Relaxed point defects in BiAlB2O6 (C2)

Each is one defect in a periodic cell, named by the atoms that it adds and removes. Nearby atoms may have rearranged, and its site needn't be the most stable one. Unless it was free, the lattice is the bulk crystal's, which may come from another functional.

One interstitial B atom (Al8B17Bi8O48, charge +2, atomic moments summing to 0.7 μB), loosely relaxed in r2SCAN:
81
Lattice="-5.7702 -5.4211 -6.4981 -5.7702 5.4211 -6.4981 9.2616 -5.4211 -6.8193" pbc="T T T"
Al 0.64 -4.006 -16.425
O -4.405 -2.516 -16.026
O -0.682 -4.934 -15.885
O 0.963 -8.474 -15.231
O 0.967 -2.793 -15.218
O -6.499 -3.179 -15.105
O -2.772 -5.547 -15.026
B -1.625 -4.752 -14.956
B -5.312 -2.432 -15.033
O 2.198 -6.943 -14.007
O -1.625 -3.909 -13.874
O -5.197 -1.731 -13.854
O 2.173 -1.323 -13.929
Bi -0.306 -8.076 -13.322
Bi 3.444 -5.394 -13.327
Bi 3.391 -10.624 -13.209
Bi -7.801 -2.649 -13.199
Bi -3.862 -5.032 -13.076
Bi -0.181 -2.531 -13.084
O 1.104 -4.12 -12.451
O -2.623 -6.576 -12.397
O -2.56 -1.339 -12.368
O -10.068 -1.093 -12.186
B 4.934 -7.681 -11.663
B 4.972 -2.009 -11.483
O 2.22 -5.831 -11.356
B 1.009 0.487 -11.423
B 1.154 -4.913 -11.322
B -2.603 -2.154 -11.259
O -5.468 -0.376 -11.31
O 2.193 -0.265 -11.287
O -1.478 -2.983 -11.163
B -6.651 0.301 -11.168
O 4.036 -7.84 -10.697
O -0.015 0.266 -10.583
O 4.105 -2.117 -10.462
O -3.597 -2.274 -10.367
O 0.313 -4.917 -10.269
Al 2.678 -6.938 -10.053
Al 6.304 -4.027 -10.144
Al -1.251 1.357 -10.055
O -7.259 0.434 -9.985
Al -4.967 -1.338 -9.886
Al 2.742 -1.231 -9.904
O 4.953 -4.991 -9.675
Al -1.016 -3.943 -9.743
O -2.723 0.567 -9.615
O -6.253 -2.349 -9.348
O 1.533 -2.302 -9.294
O -2.318 -4.861 -9.087
O 3.075 -5.945 -8.625
B 4.112 -4.98 -8.634
B -3.591 0.67 -8.592
O -0.639 -2.768 -8.453
B 0.536 -2.029 -8.465
O -4.648 -0.237 -8.534
O -4.481 -5.483 -8.361
B -7.145 -2.261 -8.349
B -7.115 3.382 -8.286
B -3.332 -4.74 -8.247
O 4.113 -4.182 -7.517
O 0.474 -1.005 -7.508
O -3.518 1.489 -7.486
O -3.344 -3.863 -7.112
Bi -1.727 -1.173 -7.035
Bi 1.797 -5.512 -6.783
O 6.81 -4.098 -6.017
O -1.035 0.916 -6.047
B -2.654 -3.949 -5.949
O -1.487 -4.633 -5.846
O -4.225 -1.342 -5.824
O 4.219 -2.917 -4.858
O -3.243 -3.307 -4.807
B 3.169 -1.991 -4.804
B -0.728 0.442 -4.747
O -3.249 2.462 -4.723
O 0.524 -0.134 -4.648
O 2.316 -2.029 -3.769
O -1.606 0.404 -3.75
Al 0.936 -1.143 -3.236
O -0.385 -2.13 -2.718

One interstitial Bi atom (Al8B16Bi9O48, charge +3), loosely relaxed in r2SCAN:
81
Lattice="-5.7702 -5.4211 -6.4981 -5.7702 5.4211 -6.4981 9.2616 -5.4211 -6.8193" pbc="T T T"
Bi -1.59 -4.562 -18.34
O -0.802 -4.76 -16.214
O -4.369 -2.433 -15.999
O 0.902 -8.24 -15.234
O -2.666 -5.77 -15.093
B -1.635 -4.848 -15.071
O -6.388 -3.229 -15.04
O 1.004 -3.004 -14.973
B -5.293 -2.346 -15.025
O 1.91 -0.975 -14.253
O 1.995 -6.46 -14.111
O -1.507 -4.129 -13.946
O -5.31 -1.516 -13.929
Bi 3.503 -5.126 -13.29
Bi -7.674 -2.58 -13.219
Bi -0.346 -8.011 -13.106
Bi -4.02 -5.376 -13.133
Bi -4.014 -0.028 -13.127
Bi -0.358 -2.58 -13.041
O 1.133 -3.91 -12.318
O -2.721 -1.519 -12.327
O -9.934 -0.971 -12
B 5 -2.038 -11.475
B 1.148 0.522 -11.458
B 5.007 -7.321 -11.431
O 2.297 -5.667 -11.349
B 1.149 -4.859 -11.334
B -6.43 0.496 -11.253
O -1.648 -3.24 -11.218
B -2.737 -2.35 -11.231
O -5.346 -0.387 -11.208
O 2.336 -0.224 -11.22
O 0.107 0.242 -10.667
O 3.984 -7.658 -10.601
O 4.08 -2.237 -10.503
O 0.213 -5.141 -10.405
O -3.656 -2.433 -10.253
O -7.35 0.43 -10.262
Al 6.227 -3.878 -10.124
Al 2.633 -6.743 -9.987
Al 2.661 -1.432 -9.931
Al -1.13 1.2 -9.929
Al -1.13 -4.231 -9.832
Al -4.892 -1.323 -9.773
Al -8.488 1.543 -9.638
O 5.093 -4.992 -9.495
O 1.358 -2.402 -9.424
O -2.472 0.287 -9.359
O -6.239 -2.24 -9.155
O -2.364 -5.19 -9.089
O 3.083 -5.804 -8.552
O -4.602 -5.643 -8.552
B 4.172 -4.926 -8.505
O -0.716 -3.085 -8.53
B 0.413 -2.261 -8.483
O -4.557 -0.24 -8.415
B -3.409 0.566 -8.43
B -3.41 -4.907 -8.306
B -7.266 -1.9 -8.33
B -7.262 3.383 -8.286
Bi -6.439 -4.564 -7.925
O 4.187 -4.114 -7.398
O 0.413 -1.417 -7.396
O -3.39 1.514 -7.444
O -3.49 -4.01 -7.261
Bi -1.916 -2.592 -6.655
O 7 -3.999 -6.002
O -0.673 -4.107 -5.858
O 3.089 -1.417 -5.875
O -0.748 1.305 -5.814
O -4.254 -1.041 -5.652
B 3.088 -2.259 -4.786
O -3.272 2.412 -4.792
O 4.222 -3.077 -4.732
O 0.396 -0.354 -4.679
B -0.627 0.577 -4.693
O -3.165 -2.825 -4.532
O 2.142 -2.405 -3.847
O -1.459 0.666 -3.55
Al 0.838 -1.434 -3.339
O -0.575 -2.242 -2.762

O in place of one Al atom (Al7B16Bi8O49, charge +1, atomic moments summing to 1.8 μB), loosely relaxed in r2SCAN:
80
Lattice="-5.7702 -5.4211 -6.4981 -5.7702 5.4211 -6.4981 9.2616 -5.4211 -6.8193" pbc="T T T"
Al 0.557 -4.027 -16.567
O -4.232 -2.504 -16.136
O -0.715 -5.04 -15.997
O 1.017 -8.411 -15.199
O 0.973 -3.006 -15.174
O -2.779 -5.742 -15.106
B -1.663 -4.9 -15.059
O -6.263 -2.923 -15.142
B -5.161 -2.123 -15.059
O 1.974 -6.489 -14.336
O 2.09 -1.306 -14.066
O -1.668 -4.042 -13.979
O -4.995 -1.28 -14.048
Bi 3.31 -5.181 -13.363
Bi 3.463 -10.7 -13.331
Bi -0.365 -2.517 -13.264
Bi -0.181 -7.928 -13.21
Bi -4.019 -5.276 -13.153
Bi -7.797 -2.542 -13.024
O 0.999 -3.96 -12.408
O -2.516 -1.065 -12.128
O 1.769 -5.981 -11.81
B 4.874 -2.118 -11.506
B 4.612 -7.551 -11.411
B 0.914 -4.94 -11.444
O 2.224 -0.315 -11.376
B 1.113 0.535 -11.415
O -1.568 -2.998 -11.276
B -6.404 0.631 -11.324
B -2.601 -2.055 -11.184
O -5.268 -0.195 -11.24
O 3.934 -2.312 -10.571
O 0.169 0.399 -10.473
O 0.137 -5.03 -10.366
O -7.39 0.509 -10.424
O 3.682 -7.928 -10.333
O -3.552 -2.204 -10.25
O 2.612 -7.057 -9.984
Al 2.605 -1.365 -9.994
Al -1.185 -4.025 -9.883
Al -1.11 1.407 -9.908
Al -4.902 -1.215 -9.823
O 5.08 -5.017 -9.614
O 1.278 -2.314 -9.418
O -6.247 -2.208 -9.391
O -2.486 -5 -9.335
O -2.419 0.52 -9.227
B 4.312 -4.931 -8.531
O -0.828 -2.92 -8.533
B -7.204 -2.055 -8.464
B 0.343 -2.128 -8.476
O -4.548 -5.69 -8.445
B -3.422 -4.862 -8.387
O -4.54 -0.19 -8.411
B -3.406 0.639 -8.328
B -7.176 3.276 -8.332
O 3.463 -5.974 -8.155
O 4.226 -3.954 -7.564
O 0.36 -1.309 -7.381
O -3.393 -4.026 -7.293
O -3.422 1.472 -7.235
Bi 1.912 -5.185 -6.597
Bi -2.019 -2.55 -6.633
O 6.892 -4.024 -5.994
O -0.621 -3.959 -5.919
O 3.131 -1.293 -5.911
O -0.649 1.409 -5.866
O -4.399 4.128 -5.778
O -4.808 -1.279 -5.598
O 4.242 -2.999 -4.807
B 3.128 -2.14 -4.831
B -0.621 0.57 -4.775
O 0.499 -0.265 -4.723
O -3.214 2.514 -4.626
O -3.555 -2.94 -4.514
O 2.19 -2.279 -3.877
O -1.555 0.434 -3.823
Al 0.858 -1.316 -3.336
Al -2.858 1.409 -3.277
O -0.476 -2.276 -2.797

O in place of one Al atom (Al7B16Bi8O49, charge -1), loosely relaxed in r2SCAN:
80
Lattice="-5.7702 -5.4211 -6.4981 -5.7702 5.4211 -6.4981 9.2616 -5.4211 -6.8193" pbc="T T T"
O -1.347 -3.939 -17.827
Al 0.268 -4.028 -16.809
O -0.532 -5.191 -15.719
O -4.101 -2.023 -15.61
O 0.832 -2.951 -15.405
O 1.105 -8.503 -15.174
O -2.746 -5.74 -15.063
O -6.25 -2.715 -14.955
B -1.568 -4.967 -14.919
B -5.26 -1.771 -14.816
O 1.924 -6.449 -14.492
O 2.066 -1.471 -14.084
O -1.643 -4.072 -13.873
O -5.365 -0.808 -13.888
Bi -0.18 -2.57 -13.329
Bi 3.447 -10.741 -13.238
Bi -0.086 -7.911 -13.167
Bi -4.016 -5.319 -13.162
Bi 3.237 -5.575 -13.128
Bi -7.808 -2.506 -12.903
O 1.112 -4.013 -12.487
O -2.623 -0.909 -12.21
O 1.545 -6.235 -11.893
B 0.796 -5.1 -11.656
B 4.889 -2.175 -11.436
O 2.143 -0.424 -11.352
O -1.521 -2.748 -11.278
B 1.155 0.57 -11.312
B -6.525 0.755 -11.312
B -2.604 -1.872 -11.241
O -5.349 -0.02 -11.121
O -0.154 -5.101 -10.709
O -7.637 0.473 -10.636
O 3.981 -2.32 -10.467
O -3.555 -2.057 -10.305
O 0.344 0.62 -10.241
Al 6.384 -4.11 -10.03
Al -1.242 -3.965 -10.025
Al 2.652 -1.368 -9.941
Al -4.907 -1.124 -9.788
Al -0.998 1.592 -9.751
O 2.383 -6.264 -9.477
O 5.002 -5.041 -9.54
O -2.635 -4.833 -9.507
O 1.402 -2.409 -9.385
O -6.214 -2.213 -9.444
O -6.228 3.066 -9.315
O -2.313 0.641 -9.16
O -0.699 -3.075 -8.588
B 4.201 -4.863 -8.489
B 0.416 -2.241 -8.496
B -7.183 -2.081 -8.523
O -4.52 -5.729 -8.432
B -3.433 -4.847 -8.425
O -4.445 -0.151 -8.394
B -7.234 3.201 -8.426
O 3.061 -5.747 -8.269
B -3.348 0.701 -8.285
O 4.256 -4.019 -7.44
O 0.389 -1.368 -7.432
O -3.28 -4.121 -7.266
O -3.384 1.532 -7.191
Bi -2 -2.467 -6.723
Bi 1.768 -4.887 -6.418
O -5.135 -2.068 -6.038
O 6.905 -4.061 -5.936
O 3.12 -1.346 -5.931
O -0.572 -3.732 -5.812
O -0.664 1.385 -5.819
O -4.406 4.038 -5.726
B -4.441 -2.775 -5.112
B 3.188 -2.102 -4.788
O 4.359 -2.868 -4.69
O -3.113 -2.503 -4.748
O 0.473 -0.328 -4.721
B -0.638 0.521 -4.749
O -3.221 2.438 -4.545
O 2.235 -2.262 -3.85
O -1.567 0.369 -3.79
Al 0.857 -1.354 -3.314

O in place of one B atom (Al8B15Bi8O49, charge +1), loosely relaxed in r2SCAN:
80
Lattice="-5.7702 -5.4211 -6.4981 -5.7702 5.4211 -6.4981 9.2616 -5.4211 -6.8193" pbc="T T T"
Al 0.552 -3.932 -16.508
O -0.746 -4.924 -16.007
O 0.921 -2.865 -15.165
O 0.953 -8.348 -15.146
O -2.74 -5.712 -15.042
B -1.656 -4.829 -15.019
O -6.463 -3.064 -15.02
B -5.355 -2.215 -15.002
O 2.005 -6.521 -14.157
O -1.645 -3.967 -13.952
O 2.116 -1.239 -14.005
O -5.318 -1.38 -13.913
Bi 3.372 -5.116 -13.395
Bi -0.316 -8.018 -13.182
Bi -0.301 -2.505 -13.181
Bi -4.033 -5.328 -13.101
Bi -7.747 -2.602 -13.06
O 1.136 -3.989 -12.527
O -2.642 -1.287 -12.374
B 4.923 -2.125 -11.485
O 4.951 -7.221 -11.369
O 2.308 -5.645 -11.394
B 1.157 -4.83 -11.445
B 1.134 0.555 -11.395
O -1.58 -3.022 -11.28
B -2.684 -2.153 -11.309
O 2.298 -0.225 -11.33
B -6.417 0.691 -11.31
O -5.327 -0.183 -11.205
O 3.836 -7.871 -10.704
O 0.218 -5.009 -10.507
O 4.01 -2.253 -10.508
O 0.184 0.35 -10.464
O -3.645 -2.272 -10.378
O -7.432 0.623 -10.429
Al 2.595 -6.707 -10.02
Al -1.135 -4.093 -9.953
Al 6.402 -3.986 -10.035
Al 2.686 -1.292 -9.972
Al -1.128 1.303 -9.882
Al -4.945 -1.265 -9.85
O 1.328 -7.739 -9.502
O 5.077 -4.983 -9.537
O 1.374 -2.31 -9.481
O -2.43 -5.064 -9.384
O -6.321 -2.161 -9.33
O -2.431 0.337 -9.277
O -6.21 3.114 -9.172
O 3.055 -5.758 -8.62
B 4.155 -4.881 -8.571
O -0.703 -3.016 -8.604
B 0.429 -2.17 -8.551
O -4.5 -5.687 -8.438
B -3.351 -4.891 -8.415
B -7.24 -2.027 -8.361
O -4.541 -0.287 -8.413
B -3.384 0.52 -8.351
B -7.171 3.343 -8.262
O 4.139 -4.066 -7.47
O 0.387 -1.342 -7.457
O -3.275 -4.037 -7.345
O -3.367 1.36 -7.27
Bi -1.906 -2.524 -6.783
Bi 1.772 -5.295 -6.677
Bi -5.731 -5.235 -6.458
O 6.864 -4.014 -5.972
O -0.574 -3.899 -5.903
O -4.605 -1.523 -5.913
O 3.062 -1.404 -5.872
O -0.651 1.329 -5.819
O -4.373 4.116 -5.763
O 4.201 -3.086 -4.758
B 3.086 -2.235 -4.777
O -3.278 -2.863 -4.651
O 0.449 -0.374 -4.696
B -0.639 0.514 -4.713
O -3.217 2.451 -4.626
O 2.175 -2.356 -3.799
O -1.54 0.443 -3.721
Al 0.869 -1.357 -3.277

O in place of one B atom (Al8B15Bi8O49, charge -1), loosely relaxed in r2SCAN:
80
Lattice="-5.7702 -5.4211 -6.4981 -5.7702 5.4211 -6.4981 9.2616 -5.4211 -6.8193" pbc="T T T"
O -0.573 -5.223 -15.787
O 0.877 -2.929 -15.36
O 0.996 -8.302 -15.193
O -2.787 -5.692 -15.13
B -1.618 -4.928 -15.004
O -6.501 -2.931 -14.998
B -5.399 -2.06 -14.953
O 2.139 -1.348 -14.17
O 2.134 -6.639 -14.079
O -1.677 -3.987 -14.005
O -5.406 -1.258 -13.843
Bi -0.272 -2.53 -13.35
Bi -0.232 -7.883 -13.221
Bi -4.062 -5.275 -13.201
Bi -7.799 -2.514 -13.05
O 1.104 -3.976 -12.605
O -2.672 -1.257 -12.417
B 1.133 -4.764 -11.481
B 4.808 -2.221 -11.508
B 1.161 0.636 -11.451
O 2.294 -5.553 -11.394
B -2.601 -2.132 -11.363
O 2.255 -0.24 -11.422
O -1.454 -2.929 -11.337
O 4.831 -6.737 -11.168
O -5.188 -0.343 -11.092
B -6.35 0.456 -11.091
O 3.859 -2.312 -10.564
O 3.893 -7.64 -10.505
O 0.204 -4.929 -10.532
O 0.262 0.55 -10.451
O -3.51 -2.357 -10.394
Al 2.605 -6.556 -9.959
Al 6.383 -4.011 -10.001
Al 2.567 -1.296 -10.02
O -7.147 0.368 -10.011
Al -1.123 -3.985 -9.932
Al -1.088 1.469 -9.907
Al -8.676 1.202 -9.779
Al -4.783 -1.41 -9.742
O -2.417 -5.065 -9.488
O 1.225 -2.222 -9.482
O 1.294 -7.554 -9.429
O -2.385 0.456 -9.38
O 5.129 -4.931 -9.278
O -6.122 -2.341 -9.186
O 2.957 -5.514 -8.571
B -3.386 -4.936 -8.563
O -4.43 -5.88 -8.519
O -0.756 -3.04 -8.499
B 0.316 -2.167 -8.473
B -7.226 3.284 -8.469
B 4.103 -4.722 -8.443
O -4.345 -0.39 -8.36
B -3.282 0.524 -8.384
B -7.111 -2.1 -8.309
O -3.513 -4 -7.581
O 4.072 -3.84 -7.395
O 0.387 -1.336 -7.377
O -3.311 1.4 -7.327
Bi -5.683 -5.313 -6.563
Bi 1.664 -5.211 -6.549
Bi -5.756 0.215 -6.549
Bi -2.302 -2.834 -6.275
O 6.888 -3.967 -6.051
O 3.144 -1.23 -5.932
O -0.7 -4.25 -5.754
O -4.57 -1.436 -5.785
O -0.659 1.467 -5.794
O -4.452 3.977 -5.822
O -3.422 -3.862 -4.883
B 3.122 -2.12 -4.891
O 4.293 -2.876 -4.76
O 0.491 -0.223 -4.718
B -0.631 0.611 -4.722
O -3.325 2.372 -4.608
O 2.096 -2.388 -4.061
O -1.544 0.472 -3.745
Al 0.839 -1.39 -3.435
O -0.545 -2.284 -2.955

O in place of one B atom (Al8B15Bi8O49, charge -3), loosely relaxed in r2SCAN:
80
Lattice="-5.7702 -5.4211 -6.4981 -5.7702 5.4211 -6.4981 9.2616 -5.4211 -6.8193" pbc="T T T"
O -0.583 -5.125 -15.793
O 1.004 -2.938 -15.356
O 0.957 -8.377 -15.3
O -2.845 -5.416 -15.183
O -1.924 -3.101 -15.164
O -6.591 -2.917 -15.082
B -1.608 -4.623 -14.995
B -5.488 -2.045 -15.032
O 2.162 -1.213 -14.226
O 2.184 -6.834 -14.072
O -5.489 -1.247 -13.918
O -1.346 -4.541 -13.55
Bi -0.253 -7.828 -13.367
Bi -0.261 -2.72 -13.326
Bi -3.924 -5.155 -13.248
Bi -7.839 -2.519 -13.139
O 1.312 -3.96 -12.467
O -2.718 -1.305 -12.432
B 4.806 -2.117 -11.553
O 2.274 -0.137 -11.48
B 1.155 0.707 -11.533
B 1.276 -4.816 -11.403
B -2.605 -2.143 -11.355
O 2.349 -5.745 -11.346
O -1.408 -2.849 -11.248
O -5.273 -0.463 -11.208
B -6.367 0.461 -11.164
O 0.237 0.573 -10.557
O 3.928 -2.122 -10.545
O 0.321 -4.875 -10.45
O -3.555 -2.417 -10.436
O 3.906 -7.998 -10.062
Al 6.302 -4.039 -10.14
O -7.16 0.344 -10.075
Al 2.624 -1.101 -10.018
Al -1.107 1.492 -10.014
Al 2.665 -6.749 -9.907
Al -0.992 -3.899 -9.87
Al -4.845 -1.468 -9.83
Al -8.659 1.23 -9.796
O 1.179 -7.554 -9.509
O 4.972 -4.946 -9.548
O 1.338 -2.091 -9.454
O -2.429 0.488 -9.55
O -2.306 -4.949 -9.399
O -6.139 -2.439 -9.248
O 2.933 -5.597 -8.579
B -3.345 -4.771 -8.558
B 4.061 -4.779 -8.563
O -4.392 -0.345 -8.553
O -4.377 -5.738 -8.544
O -0.657 -2.882 -8.493
B 0.369 -1.967 -8.501
B -3.324 0.545 -8.547
B -7.151 3.329 -8.463
B -7.117 -2.216 -8.348
O -3.56 -3.787 -7.645
O 4.138 -3.905 -7.514
O 0.349 -0.994 -7.526
O -3.314 1.387 -7.459
Bi -5.683 -5.191 -6.611
Bi 1.616 -5.234 -6.579
Bi -5.591 0.004 -6.511
Bi -2.491 -2.591 -6.23
O 6.885 -3.875 -6.112
O 2.996 -1.413 -6.127
O -4.466 4.062 -5.878
O -4.283 -1.35 -5.813
O -0.662 1.539 -5.836
O -0.641 -4.155 -5.745
B 3.098 -2.136 -4.978
O -3.413 -3.844 -4.908
O 4.287 -2.862 -4.871
B -0.649 0.639 -4.797
O 0.495 -0.148 -4.728
O -3.375 2.406 -4.707
O 2.175 -2.267 -4.009
O -1.634 0.442 -3.893
Al 0.885 -1.278 -3.435
O -0.436 -2.234 -2.923

O in place of one B atom (Al8B15Bi8O49, charge -2, atomic moments summing to 0.8 μB), loosely relaxed in r2SCAN:
80
Lattice="-5.7702 -5.4211 -6.4981 -5.7702 5.4211 -6.4981 9.2616 -5.4211 -6.8193" pbc="T T T"
Al 0.652 -4.242 -16.486
O -1.658 -2.756 -15.876
O -0.362 -5.32 -15.565
O 0.992 -8.51 -15.302
O 1.03 -2.932 -15.296
O -2.679 -5.553 -15.104
O -6.622 -2.941 -15.071
B -5.573 -2.012 -15.033
B -1.438 -4.961 -14.839
O 2.166 -1.209 -14.18
O 2.263 -6.999 -14.073
O -5.567 -1.223 -13.918
O -1.423 -4.18 -13.707
Bi -0.169 -7.939 -13.358
Bi -0.221 -2.455 -13.346
Bi -3.977 -5.13 -13.16
Bi -7.878 -2.594 -13.134
O 1.255 -3.679 -12.464
O -2.762 -1.262 -12.525
O 2.225 -5.566 -11.482
B 1.184 -4.615 -11.475
B 4.82 -2.198 -11.519
B -2.626 -2.099 -11.451
B 1.195 0.646 -11.458
O 2.321 -0.181 -11.38
O -1.388 -2.726 -11.306
O -5.273 -0.46 -11.214
B -6.365 0.453 -11.124
O -3.579 -2.459 -10.564
O 3.535 -7.841 -10.544
O 0.25 -4.758 -10.513
O 3.966 -2.2 -10.489
O 0.281 0.567 -10.476
Al 6.296 -4.161 -10.143
Al 2.426 -6.509 -10.021
Al 2.663 -1.194 -9.959
O -7.106 0.341 -9.998
Al -1.109 1.467 -10.008
Al -1.065 -3.793 -9.902
Al -4.847 -1.531 -9.885
O -2.418 0.433 -9.577
O 1.07 -7.458 -9.545
O 4.961 -5.048 -9.52
O -2.356 -4.858 -9.401
O 1.353 -2.123 -9.375
O -6.144 -2.513 -9.33
O 2.824 -5.485 -8.658
B 4.028 -4.782 -8.579
O -4.356 -0.459 -8.577
B -3.317 0.47 -8.579
O -4.364 -5.738 -8.488
B -3.352 -4.748 -8.503
O -0.715 -2.821 -8.497
B -7.082 -2.341 -8.378
B 0.365 -1.98 -8.447
B -7.111 3.329 -8.415
O 4.145 -3.935 -7.514
O -3.56 -3.809 -7.534
O -3.353 1.331 -7.504
O 0.389 -1.058 -7.422
Bi 1.532 -5.201 -6.6
Bi -5.59 -0.023 -6.617
Bi -5.648 -5.219 -6.535
O 6.912 -4.007 -6.091
Bi -2.519 -2.599 -6.095
O 3.127 -1.241 -6.004
O -0.684 1.445 -5.853
O -4.247 -1.248 -5.768
O -4.447 4.014 -5.821
O -0.694 -4.168 -5.705
O 4.313 -2.889 -4.875
B 3.17 -2.084 -4.933
B -0.654 0.571 -4.795
O -3.466 -3.829 -4.727
O 0.534 -0.163 -4.698
O -3.389 2.293 -4.704
O 2.228 -2.253 -3.985
O -1.637 0.329 -3.907
Al 0.932 -1.287 -3.385
O -0.389 -2.245 -2.86

O in place of one Bi atom (Al8B16Bi7O49, charge +1, atomic moments summing to 1.8 μB), loosely relaxed in r2SCAN:
80
Lattice="-5.7702 -5.4211 -6.4981 -5.7702 5.4211 -6.4981 9.2616 -5.4211 -6.8193" pbc="T T T"
Al 0.737 -3.957 -16.411
O -4.421 -2.456 -15.976
O -0.542 -4.961 -15.834
O 0.829 -8.35 -15.336
O -6.537 -3.09 -15.155
O -2.689 -5.621 -15.066
B -5.379 -2.287 -15.059
B -1.564 -4.788 -14.984
O 1.118 -2.888 -15.026
O 2.084 -6.851 -14.085
O -1.648 -3.907 -13.93
O -5.379 -1.483 -13.946
O 2.382 -1.65 -13.605
Bi -0.394 -7.883 -13.435
Bi 3.485 -5.469 -13.318
Bi -7.774 -2.591 -13.289
Bi -4.02 -5.068 -13.152
Bi -4.024 -0.022 -13.163
Bi -0.279 -2.589 -13.035
O 1.019 -4.178 -12.456
O -2.671 -6.493 -12.363
O -2.666 -1.471 -12.374
B 4.701 -2.188 -11.688
B 1.007 0.741 -11.584
B 4.951 -7.631 -11.425
O 2.23 -5.846 -11.371
B 1.147 -4.96 -11.341
B -2.671 -2.279 -11.263
O -1.513 -3.083 -11.163
O -5.299 -0.386 -11.224
O 2.137 0.104 -11.204
B -6.305 0.592 -11.152
O -0.093 0.427 -10.843
O 3.809 -2.061 -10.738
O 4.028 -7.783 -10.469
O 0.335 -4.985 -10.263
O -3.631 -2.45 -10.35
O -7.14 0.565 -10.096
Al -1.311 1.418 -10.076
Al 2.66 -6.868 -9.985
Al 2.591 -1.09 -10.013
Al -4.945 -1.445 -9.842
O 4.866 -4.868 -9.72
Al -0.97 -3.998 -9.746
O -2.615 0.427 -9.559
O 1.257 -2.066 -9.514
O -6.313 -2.359 -9.356
O -2.189 -4.989 -8.984
B 4.028 -4.841 -8.668
O 3.015 -5.812 -8.601
O -4.424 -5.302 -8.616
B 0.392 -1.967 -8.488
O -4.513 -0.427 -8.452
B -3.424 0.453 -8.48
O -0.663 -2.878 -8.424
B -7.232 -2.212 -8.395
B -3.286 -4.679 -8.236
B -6.979 3.239 -8.129
O 4.033 -3.98 -7.597
O 0.401 -1.072 -7.452
O -3.293 1.228 -7.36
O -3.25 -3.884 -7.148
O -5.771 4.605 -6.497
Bi -1.88 -2.455 -6.382
O 6.752 -3.872 -6.163
O -4.665 3.764 -6.212
O -0.629 1.511 -5.886
O -0.535 -3.963 -5.72
O -4.362 -1.427 -5.735
O 4.153 -2.884 -4.901
B 3.105 -1.966 -4.828
O 0.414 -0.203 -4.753
B -0.711 0.629 -4.833
O -3.399 2.521 -4.795
O -3.109 -2.923 -4.483
O -1.732 0.457 -3.982
O 2.245 -2.057 -3.797
Al -3.015 1.456 -3.407
Al 0.905 -1.085 -3.304
O -0.308 -2.06 -2.574

O in place of one Bi atom (Al8B16Bi7O49, charge -1), loosely relaxed in r2SCAN:
80
Lattice="-5.7702 -5.4211 -6.4981 -5.7702 5.4211 -6.4981 9.2616 -5.4211 -6.8193" pbc="T T T"
O -4.439 -2.422 -15.965
O -0.553 -4.967 -15.863
O 0.873 -8.381 -15.265
O -6.549 -3.085 -15.141
O 1.071 -2.899 -15.087
O -2.661 -5.635 -15.03
B -1.55 -4.792 -14.981
B -5.399 -2.278 -15.044
O 2.097 -6.8 -14.089
O -1.615 -3.887 -13.945
O -5.388 -1.481 -13.925
O 2.377 -1.814 -13.61
Bi -0.377 -7.916 -13.32
Bi 3.488 -5.407 -13.315
Bi -7.809 -2.579 -13.284
Bi -4.017 -5.076 -13.158
Bi -0.243 -2.577 -13.04
O 1.013 -9.184 -12.501
O 1.011 -4.193 -12.478
O -2.665 -1.468 -12.394
O -2.696 -6.478 -12.318
B 4.725 -2.228 -11.665
B 4.936 -7.61 -11.457
B 1.044 0.748 -11.464
O 2.243 -5.814 -11.368
B 1.148 -4.942 -11.342
B -2.655 -2.268 -11.277
O -1.503 -3.072 -11.176
O -5.301 -0.386 -11.226
O 2.222 0.165 -11.183
B -6.334 0.57 -11.206
O -0.083 0.377 -10.762
O 3.862 -2.062 -10.692
O 4.031 -7.753 -10.476
O -3.619 -2.416 -10.361
O 0.349 -4.957 -10.262
Al 6.285 -3.972 -10.167
O -7.18 0.557 -10.159
Al -1.276 1.385 -10.082
Al 2.651 -6.861 -9.993
Al 2.62 -1.039 -10.041
Al -4.942 -1.437 -9.838
O 4.904 -4.877 -9.659
Al -1.005 -4.024 -9.739
Al -8.563 1.465 -9.654
O -2.633 0.453 -9.56
O 1.336 -2.086 -9.516
O -6.321 -2.331 -9.357
O -2.2 -5.028 -9.058
O 3.012 -5.81 -8.605
O -4.504 -5.243 -8.628
B 4.053 -4.863 -8.617
O -0.638 -2.846 -8.475
B 0.438 -1.957 -8.528
O -4.534 -0.393 -8.46
B -3.432 0.47 -8.481
B -3.325 -4.659 -8.352
B -7.218 -2.2 -8.368
B -7 3.204 -8.153
O 4.068 -4.057 -7.512
O 0.437 -1.069 -7.483
O -3.289 -3.749 -7.314
O -3.286 1.21 -7.34
Bi 1.741 -5.43 -6.678
Bi -1.899 -2.478 -6.49
O -5.767 4.454 -6.497
O -4.662 3.586 -6.211
O -0.66 1.525 -5.872
O -0.575 -4.041 -5.81
O -4.372 -1.361 -5.73
O 4.127 -2.859 -4.846
B 3.066 -1.953 -4.782
O 0.394 -0.216 -4.783
B -0.72 0.621 -4.835
O -3.349 2.506 -4.735
O -3.152 -2.944 -4.556
O -1.716 0.444 -3.953
O 2.174 -2.074 -3.787
Al 0.882 -1.034 -3.269
O -0.355 -2.064 -2.62
